Relaxed surfaces of Sr4Ni3O10 (P21/c)

Miller indices refer to the conventional cell with roughly a = 6.8 Å, b = 12.4 Å, c = 5.4 Å, beta = 112.3°. A slab's termination, or an adsorbate's site, needn't be the most stable one. Unless it was free, the lattice is the bulk crystal's, which may come from another functional.

A (100) slab (12 Ni, 40 O and 16 Sr atoms), relaxed in r2SCAN with the first 44 atoms held:
68
Lattice="5.3714 0 0 0 12.3524 0 0 0 28.439" pbc="T T F"
Sr 0.175 1.729 9.365
O 2.908 1.82 9.411
O 0.222 4.356 9.411
Sr 2.861 4.447 9.365
Ni 2.801 0 9.837
Ni 0.115 6.176 9.837
Sr 2.741 7.905 10.308
O 0.009 7.997 10.262
O 2.694 10.532 10.262
Sr 0.055 10.623 10.308
O 4.047 0.355 11.154
O 1.619 0.566 11.156
O 4.305 5.61 11.156
O 1.361 5.821 11.154
O 4.558 2.806 11.341
O 1.872 3.371 11.341
Ni 2.925 1.885 11.402
Ni 0.239 4.291 11.402
O 2.831 7.997 12.716
O 0.145 10.531 12.716
Sr 0.136 7.541 12.835
Sr 2.821 10.987 12.835
Sr 0.21 1.365 13.104
Sr 2.896 4.811 13.104
O 2.887 1.821 13.223
O 0.201 4.355 13.223
Ni 2.792 8.061 14.537
Ni 0.107 10.467 14.537
O 1.159 8.982 14.598
O 3.845 9.547 14.598
O 1.67 6.531 14.785
O 4.098 6.742 14.783
O 1.412 11.786 14.783
O 4.356 11.997 14.785
Sr 2.976 1.729 15.631
Sr 0.29 4.447 15.631
O 0.337 1.82 15.677
O 3.023 4.356 15.677
Ni 0.23 0 16.102
Ni 2.916 6.176 16.102
O 2.809 7.997 16.528
O 0.124 10.532 16.528
Sr 0.171 7.905 16.574
Sr 2.856 10.623 16.574
O 5.361 8.091 6.446
O 2.676 10.438 6.444
Sr 2.644 7.929 6.697
Sr 5.33 10.6 6.696
Ni 5.367 8.014 8.282
Ni 2.681 10.516 8.28
O 3.851 9.102 8.413
O 1.166 9.427 8.412
O 4.198 6.56 8.538
O 1.309 6.726 8.514
O 3.996 11.804 8.514
O 1.512 11.969 8.538
O 1.52 0.384 17.402
O 4.407 0.548 17.425
O 1.721 5.628 17.425
O 4.205 5.792 17.403
O 1.861 2.929 17.525
O 4.548 3.248 17.525
Ni 0.348 1.838 17.659
Ni 3.034 4.339 17.659
Sr 3.067 1.752 19.242
Sr 0.381 4.424 19.243
O 0.352 1.915 19.494
O 3.037 4.26 19.495

A (100) slab with H added as an adsorbate (1 H, 12 Ni, 40 O and 16 Sr atoms, net moment 1 μB), relaxed in r2SCAN with the first 22 atoms held:
69
Lattice="5.3714 0 0 0 12.3524 0 0 0 28.439" pbc="T T F"
O 5.361 8.091 6.446
O 2.676 10.438 6.444
Sr 2.644 7.929 6.697
Sr 5.33 10.6 6.696
Ni 5.367 8.014 8.282
Ni 2.681 10.516 8.28
O 3.851 9.102 8.413
O 1.166 9.427 8.412
O 4.198 6.56 8.538
O 1.309 6.726 8.514
O 3.996 11.804 8.514
O 1.512 11.969 8.538
Sr 0.175 1.729 9.365
O 2.908 1.82 9.411
O 0.222 4.356 9.411
Sr 2.861 4.447 9.365
Ni 2.801 0 9.837
Ni 0.115 6.176 9.837
Sr 2.741 7.905 10.308
O 0.009 7.997 10.262
O 2.694 10.532 10.262
Sr 0.055 10.623 10.308
O 4.06 0.358 11.13
O 1.62 0.589 11.143
O 4.302 5.585 11.143
O 1.377 5.818 11.127
O 4.611 2.782 11.342
O 1.925 3.4 11.344
Ni 2.95 1.894 11.388
Ni 0.264 4.29 11.389
O 2.822 7.904 12.725
O 0.121 10.571 12.709
Sr 0.133 7.466 12.814
Sr 2.82 11.012 12.808
Sr 0.222 1.323 13.108
Sr 2.913 4.834 13.134
O 2.914 1.803 13.224
O 0.226 4.412 13.225
O 1.111 8.931 14.543
Ni 0.088 10.442 14.533
Ni 2.777 8.05 14.55
O 3.793 9.559 14.561
O 4.116 6.768 14.815
O 1.418 11.725 14.773
O 4.345 11.978 14.822
O 1.679 6.504 14.863
O 0.375 1.809 15.568
Sr 3.022 1.751 15.66
Sr 0.326 4.431 15.666
O 3.089 4.357 15.742
Ni 0.265 12.313 16.106
Ni 2.963 6.207 16.163
Sr 0.187 7.907 16.531
O 2.812 8.036 16.511
O 0.132 10.487 16.5
Sr 2.878 10.648 16.535
O 1.595 0.374 17.338
O 4.287 5.827 17.417
O 4.492 0.585 17.458
Ni 0.471 1.85 17.543
O 1.802 5.618 17.479
Ni 3.145 4.357 17.711
O 1.975 2.904 17.834
O 4.693 3.26 17.827
Sr 0.556 4.56 19.379
Sr 3.367 1.921 19.458
O 3.166 4.407 19.557
O 0.368 2.287 20.483
H 0.479 2.121 21.424

A (100) slab with H added as an adsorbate (1 H, 12 Ni, 40 O and 16 Sr atoms, net moment 1 μB), relaxed in r2SCAN with the first 22 atoms held:
69
Lattice="5.3714 0 0 0 12.3524 0 0 0 28.439" pbc="T T F"
O 5.361 8.091 6.446
O 2.676 10.438 6.444
Sr 2.644 7.929 6.697
Sr 5.33 10.6 6.696
Ni 5.367 8.014 8.282
Ni 2.681 10.516 8.28
O 3.851 9.102 8.413
O 1.166 9.427 8.412
O 4.198 6.56 8.538
O 1.309 6.726 8.514
O 3.996 11.804 8.514
O 1.512 11.969 8.538
Sr 0.175 1.729 9.365
O 2.908 1.82 9.411
O 0.222 4.356 9.411
Sr 2.861 4.447 9.365
Ni 2.801 0 9.837
Ni 0.115 6.176 9.837
Sr 2.741 7.905 10.308
O 0.009 7.997 10.262
O 2.694 10.532 10.262
Sr 0.055 10.623 10.308
O 4.058 0.358 11.126
O 1.618 0.597 11.14
O 4.308 5.578 11.141
O 1.38 5.813 11.122
Ni 2.95 1.89 11.396
O 4.629 2.762 11.369
O 1.943 3.407 11.359
Ni 0.27 4.28 11.394
O 2.859 7.912 12.689
O 0.144 10.751 12.739
Sr 0.155 7.438 12.805
Sr 2.815 11.082 12.814
Sr 0.194 1.27 13.144
Sr 2.912 4.88 13.134
O 2.906 1.747 13.239
O 0.236 4.41 13.229
Ni 2.82 8.092 14.504
O 1.142 8.974 14.462
O 3.826 9.607 14.485
Ni 0.111 10.473 14.543
O 1.708 6.576 14.811
O 4.149 6.804 14.773
O 1.427 11.786 14.851
O 4.36 11.977 14.925
Sr 2.954 1.786 15.689
Sr 0.305 4.428 15.672
O 3.04 4.45 15.663
O 0.295 1.707 15.771
Ni 2.976 6.267 16.118
Ni 0.292 12.253 16.199
Sr 0.253 7.875 16.52
O 2.867 8.094 16.465
O 0.201 10.41 16.522
Sr 2.891 10.59 16.541
O 1.759 5.777 17.417
O 4.298 5.827 17.384
O 1.603 0.364 17.467
O 4.294 3.047 17.517
O 1.673 3.166 17.489
Ni 3.027 4.409 17.644
O 4.425 0.192 17.683
Ni 0.362 1.852 17.702
H 4.976 12.125 18.361
Sr 0.318 4.494 19.167
Sr 2.958 1.899 19.282
O 0.364 1.969 19.526
O 3.012 4.34 19.481

A (100) slab with H added as an adsorbate (1 H, 12 Ni, 40 O and 16 Sr atoms, net moment 1 μB), relaxed in r2SCAN with the first 22 atoms held:
69
Lattice="5.3714 0 0 0 12.3524 0 0 0 28.439" pbc="T T F"
O 5.361 8.091 6.446
O 2.676 10.438 6.444
Sr 2.644 7.929 6.697
Sr 5.33 10.6 6.696
Ni 5.367 8.014 8.282
Ni 2.681 10.516 8.28
O 3.851 9.102 8.413
O 1.166 9.427 8.412
O 4.198 6.56 8.538
O 1.309 6.726 8.514
O 3.996 11.804 8.514
O 1.512 11.969 8.538
Sr 0.175 1.729 9.365
O 2.908 1.82 9.411
O 0.222 4.356 9.411
Sr 2.861 4.447 9.365
Ni 2.801 0 9.837
Ni 0.115 6.176 9.837
Sr 2.741 7.905 10.308
O 0.009 7.997 10.262
O 2.694 10.532 10.262
Sr 0.055 10.623 10.308
O 4.048 0.354 11.159
O 1.611 0.584 11.155
O 4.296 5.594 11.152
O 1.361 5.826 11.157
O 4.579 2.79 11.289
O 1.896 3.384 11.307
Ni 2.934 1.888 11.385
Ni 0.247 4.28 11.382
O 0.176 10.376 12.584
O 2.843 8.149 12.73
Sr 2.86 10.855 12.835
Sr 0.144 7.725 12.858
Sr 0.207 1.43 13.104
Sr 2.874 4.813 13.109
O 2.903 1.859 13.227
O 0.206 4.254 13.224
Ni 0.202 10.542 14.436
Ni 2.841 8.088 14.569
O 1.621 6.621 14.784
O 4.088 6.673 14.774
O 1.437 9.266 14.8
O 4.169 9.343 14.774
O 4.37 11.894 14.849
O 1.461 11.862 14.911
Sr 2.897 1.722 15.637
Sr 0.206 4.443 15.61
O 2.895 4.404 15.649
O 0.22 1.692 15.702
Ni 2.868 6.211 16.103
Ni 0.205 12.295 16.209
Sr 0.161 7.894 16.486
O 2.844 8.004 16.515
Sr 2.88 10.56 16.508
O 0.182 10.491 17.118
O 1.582 3.06 17.436
O 4.276 3.12 17.431
O 1.636 5.711 17.411
O 4.131 5.743 17.405
O 1.448 0.442 17.516
O 4.322 0.467 17.493
Ni 2.895 4.362 17.63
Ni 0.21 1.836 17.686
H 0.19 10.947 17.973
Sr 2.896 1.803 19.207
Sr 0.208 4.465 19.159
O 0.205 1.983 19.503
O 2.896 4.275 19.458

A (100) slab with H added as an adsorbate (1 H, 12 Ni, 40 O and 16 Sr atoms, net moment 1 μB), relaxed in r2SCAN with the first 22 atoms held:
69
Lattice="5.3714 0 0 0 12.3524 0 0 0 28.439" pbc="T T F"
O 5.361 8.091 6.446
O 2.676 10.438 6.444
Sr 2.644 7.929 6.697
Sr 5.33 10.6 6.696
Ni 5.367 8.014 8.282
Ni 2.681 10.516 8.28
O 3.851 9.102 8.413
O 1.166 9.427 8.412
O 4.198 6.56 8.538
O 1.309 6.726 8.514
O 3.996 11.804 8.514
O 1.512 11.969 8.538
Sr 0.175 1.729 9.365
O 2.908 1.82 9.411
O 0.222 4.356 9.411
Sr 2.861 4.447 9.365
Ni 2.801 0 9.837
Ni 0.115 6.176 9.837
Sr 2.741 7.905 10.308
O 0.009 7.997 10.262
O 2.694 10.532 10.262
Sr 0.055 10.623 10.308
O 4.063 0.359 11.124
O 1.62 0.594 11.142
O 4.305 5.582 11.14
O 1.376 5.817 11.125
Ni 2.954 1.889 11.392
O 4.625 2.768 11.36
O 1.936 3.403 11.359
Ni 0.267 4.283 11.391
O 2.84 7.895 12.714
O 0.148 10.661 12.724
Sr 0.133 7.457 12.811
Sr 2.825 11.064 12.813
Sr 0.229 1.298 13.135
Sr 2.902 4.885 13.125
O 2.919 1.753 13.229
O 0.228 4.411 13.227
Ni 2.793 8.081 14.533
O 1.118 8.943 14.503
O 3.809 9.591 14.518
Ni 0.112 10.456 14.54
O 1.679 6.557 14.834
O 4.121 6.788 14.818
O 1.451 11.733 14.825
O 4.383 11.986 14.868
O 3.017 4.423 15.634
O 0.386 1.748 15.715
Sr 3.017 1.779 15.675
Sr 0.298 4.418 15.651
Ni 2.931 6.244 16.141
Ni 0.288 12.276 16.165
Sr 0.218 7.888 16.537
O 2.827 8.078 16.5
O 0.159 10.442 16.51
Sr 2.914 10.629 16.544
O 1.597 0.346 17.447
O 1.691 5.723 17.45
O 4.461 0.471 17.473
O 4.217 5.804 17.451
O 4.465 3.13 17.567
Ni 3.027 4.392 17.649
Ni 0.376 1.798 17.676
O 1.825 2.981 17.651
Sr 3.092 1.642 19.194
Sr 0.384 4.361 19.171
O 0.351 1.885 19.519
O 3.078 4.349 19.752
H 3.087 5.289 19.963

A (100) slab with H added as an adsorbate (1 H, 12 Ni, 40 O and 16 Sr atoms, net moment 1 μB), relaxed in r2SCAN with the first 22 atoms held:
69
Lattice="5.3714 0 0 0 12.3524 0 0 0 28.439" pbc="T T F"
O 5.361 8.091 6.446
O 2.676 10.438 6.444
Sr 2.644 7.929 6.697
Sr 5.33 10.6 6.696
Ni 5.367 8.014 8.282
Ni 2.681 10.516 8.28
O 3.851 9.102 8.413
O 1.166 9.427 8.412
O 4.198 6.56 8.538
O 1.309 6.726 8.514
O 3.996 11.804 8.514
O 1.512 11.969 8.538
Sr 0.175 1.729 9.365
O 2.908 1.82 9.411
O 0.222 4.356 9.411
Sr 2.861 4.447 9.365
Ni 2.801 0 9.837
Ni 0.115 6.176 9.837
Sr 2.741 7.905 10.308
O 0.009 7.997 10.262
O 2.694 10.532 10.262
Sr 0.055 10.623 10.308
O 4.062 0.362 11.124
O 1.621 0.599 11.14
O 4.306 5.577 11.139
O 1.38 5.818 11.119
Ni 2.954 1.897 11.392
O 4.63 2.772 11.37
O 1.946 3.415 11.367
Ni 0.274 4.288 11.394
O 2.864 7.786 12.737
O 0.152 10.636 12.692
Sr 0.128 7.419 12.814
Sr 2.823 11.073 12.81
Sr 0.212 1.268 13.128
Sr 2.921 4.888 13.143
O 2.911 1.77 13.227
O 0.24 4.447 13.235
Ni 2.807 8.058 14.542
O 1.14 8.923 14.453
O 3.81 9.562 14.486
Ni 0.114 10.435 14.505
O 1.435 11.729 14.792
O 4.363 11.942 14.797
O 1.714 6.519 14.893
O 4.148 6.785 14.888
O 0.303 1.722 15.664
Sr 2.981 1.735 15.658
Sr 0.342 4.376 15.682
O 3.076 4.474 15.779
Ni 0.236 12.259 16.125
Ni 2.927 6.276 16.209
Sr 0.257 7.958 16.529
O 2.806 8.117 16.522
O 0.148 10.43 16.468
Sr 2.911 10.657 16.535
O 1.516 0.332 17.406
O 4.352 0.41 17.403
O 1.714 2.95 17.49
O 4.468 3.176 17.533
O 1.69 5.735 17.492
Ni 0.31 1.766 17.648
Ni 2.985 4.308 17.708
O 4.223 6.062 17.674
H 3.65 6.422 18.368
Sr 3.021 1.68 19.182
Sr 0.391 4.291 19.287
O 0.334 1.84 19.485
O 2.98 4.204 19.534

A (100) slab with H added as an adsorbate (1 H, 12 Ni, 40 O and 16 Sr atoms, net moment 1 μB), relaxed in r2SCAN with the first 22 atoms held:
69
Lattice="5.3714 0 0 0 12.3524 0 0 0 28.439" pbc="T T F"
O 5.361 8.091 6.446
O 2.676 10.438 6.444
Sr 2.644 7.929 6.697
Sr 5.33 10.6 6.696
Ni 5.367 8.014 8.282
Ni 2.681 10.516 8.28
O 3.851 9.102 8.413
O 1.166 9.427 8.412
O 4.198 6.56 8.538
O 1.309 6.726 8.514
O 3.996 11.804 8.514
O 1.512 11.969 8.538
Sr 0.175 1.729 9.365
O 2.908 1.82 9.411
O 0.222 4.356 9.411
Sr 2.861 4.447 9.365
Ni 2.801 0 9.837
Ni 0.115 6.176 9.837
Sr 2.741 7.905 10.308
O 0.009 7.997 10.262
O 2.694 10.532 10.262
Sr 0.055 10.623 10.308
O 4.062 0.361 11.125
O 1.621 0.597 11.143
O 4.304 5.578 11.142
O 1.375 5.817 11.128
Ni 2.955 1.893 11.393
O 4.625 2.769 11.358
O 1.938 3.406 11.358
Ni 0.266 4.283 11.392
O 2.85 7.869 12.704
O 0.161 10.655 12.704
Sr 0.131 7.465 12.808
Sr 2.831 11.069 12.809
Sr 0.227 1.297 13.138
Sr 2.898 4.883 13.123
O 2.92 1.772 13.233
O 0.224 4.404 13.234
Ni 2.804 8.073 14.515
O 1.138 8.945 14.483
O 3.827 9.578 14.489
Ni 0.126 10.454 14.52
O 1.684 6.554 14.825
O 4.125 6.771 14.818
O 1.459 11.738 14.803
O 4.392 11.978 14.844
O 0.372 1.745 15.714
Sr 3.004 1.739 15.673
Sr 0.288 4.418 15.666
O 2.994 4.427 15.742
Ni 2.92 6.274 16.154
Ni 0.293 12.267 16.153
Sr 0.225 7.895 16.523
O 2.836 8.092 16.482
O 0.172 10.435 16.482
Sr 2.924 10.628 16.524
O 1.621 0.316 17.419
O 1.644 5.796 17.436
O 4.215 5.827 17.446
O 4.448 0.426 17.451
O 4.405 3.109 17.579
Ni 3.01 4.403 17.624
Ni 0.356 1.786 17.674
O 1.778 3.014 17.652
Sr 3.055 1.572 19.127
Sr 0.355 4.362 19.149
O 0.322 1.881 19.52
O 3.04 4.518 19.576
H 3.048 5.482 19.63

A (100) slab (12 Ni, 40 O and 16 Sr atoms), relaxed in r2SCAN with the first 22 atoms held:
68
Lattice="5.3714 0 0 0 12.3524 0 0 0 28.439" pbc="T T F"
O 5.361 8.091 6.446
O 2.676 10.438 6.444
Sr 2.644 7.929 6.697
Sr 5.33 10.6 6.696
Ni 5.367 8.014 8.282
Ni 2.681 10.516 8.28
O 3.851 9.102 8.413
O 1.166 9.427 8.412
O 4.198 6.56 8.538
O 1.309 6.726 8.514
O 3.996 11.804 8.514
O 1.512 11.969 8.538
Sr 0.175 1.729 9.365
O 2.908 1.82 9.411
O 0.222 4.356 9.411
Sr 2.861 4.447 9.365
Ni 2.801 0 9.837
Ni 0.115 6.176 9.837
Sr 2.741 7.905 10.308
O 0.009 7.997 10.262
O 2.694 10.532 10.262
Sr 0.055 10.623 10.308
O 4.062 0.358 11.125
O 1.619 0.594 11.14
O 4.305 5.582 11.14
O 1.377 5.818 11.125
Ni 2.954 1.891 11.39
O 4.625 2.769 11.36
O 1.94 3.407 11.36
Ni 0.268 4.285 11.39
O 2.835 7.887 12.724
O 0.15 10.639 12.723
Sr 0.136 7.471 12.816
Sr 2.822 11.059 12.815
Sr 0.22 1.281 13.126
Sr 2.906 4.896 13.126
O 2.916 1.755 13.222
O 0.23 4.421 13.223
Ni 2.795 8.079 14.546
O 1.119 8.939 14.524
O 3.805 9.589 14.522
Ni 0.109 10.449 14.545
O 4.133 6.799 14.827
O 1.447 11.729 14.826
O 1.69 6.556 14.858
O 4.376 11.972 14.857
Sr 3.008 1.763 15.644
Sr 0.322 4.412 15.645
O 0.354 1.729 15.679
O 3.04 4.447 15.679
Ni 2.956 6.25 16.158
Ni 0.27 12.279 16.157
O 2.838 8.084 16.515
O 0.151 10.445 16.514
Sr 0.224 7.896 16.556
Sr 2.909 10.631 16.554
O 1.558 0.387 17.444
O 4.245 5.789 17.446
O 4.44 0.484 17.461
O 1.759 3.028 17.454
O 4.443 3.148 17.454
O 1.754 5.692 17.462
Ni 0.35 1.812 17.658
Ni 3.036 4.364 17.66
Sr 3.037 1.755 19.197
Sr 0.353 4.42 19.199
O 0.352 1.934 19.483
O 3.037 4.242 19.484
